Relaxed point defects in TiNbB4 (Immm)

Each is one defect in a periodic cell, named by the atoms that it adds and removes. Nearby atoms may have rearranged, and its site needn't be the most stable one. Unless it was free, the lattice is the bulk crystal's, which may come from another functional.

One interstitial H atom (B32HNb8Ti8), relaxed in r2SCAN with the lattice free:
49
Lattice="-6.1422 5.3232 -0.0003 -6.1422 -5.3232 0.0003 0 5.3228 6.556" pbc="T T T"
H -4.602 -0.84 0.237
B -6.141 -3.558 1.647
B -7.677 -0.891 1.614
B -4.602 -0.895 1.645
B -10.744 0.877 1.614
B -7.675 0.882 1.613
B -4.602 0.911 1.644
B -1.529 0.882 1.613
B -9.205 1.765 1.646
B -6.141 1.777 1.645
B -3.063 1.777 1.645
B -6.137 3.545 1.642
B -3.066 3.545 1.642
B -7.669 4.432 1.614
B -4.602 4.432 1.61
B -6.154 -1.794 1.668
B -9.191 3.529 1.668
Nb -9.208 -0.005 3.266
Nb -6.138 -0.004 3.263
Nb -3.066 -0.004 3.263
Ti -10.744 2.652 3.267
Ti -7.673 2.659 3.267
Ti -4.602 2.655 3.262
Ti -1.531 2.659 3.267
Nb -6.138 5.318 3.265
B -7.67 0.883 4.915
B -4.602 0.876 4.917
B -9.206 1.774 4.887
B -6.137 1.769 4.886
B -3.067 1.769 4.886
B -9.208 3.543 4.89
B -6.139 3.541 4.883
B -3.065 3.541 4.883
B -10.744 4.429 4.919
B -7.676 4.432 4.918
B -4.602 4.43 4.873
B -1.528 4.432 4.918
B -7.676 6.206 4.915
B -4.602 6.21 4.914
B -6.14 7.097 4.887
B -6.138 8.866 4.89
Nb -4.602 2.624 6.541
Nb -7.671 2.66 6.543
Ti -12.278 5.315 6.542
Ti -9.21 5.315 6.542
Ti -6.172 5.341 6.54
Ti -3.031 5.341 6.54
Nb -7.675 7.983 6.543
Nb -4.602 7.978 6.544
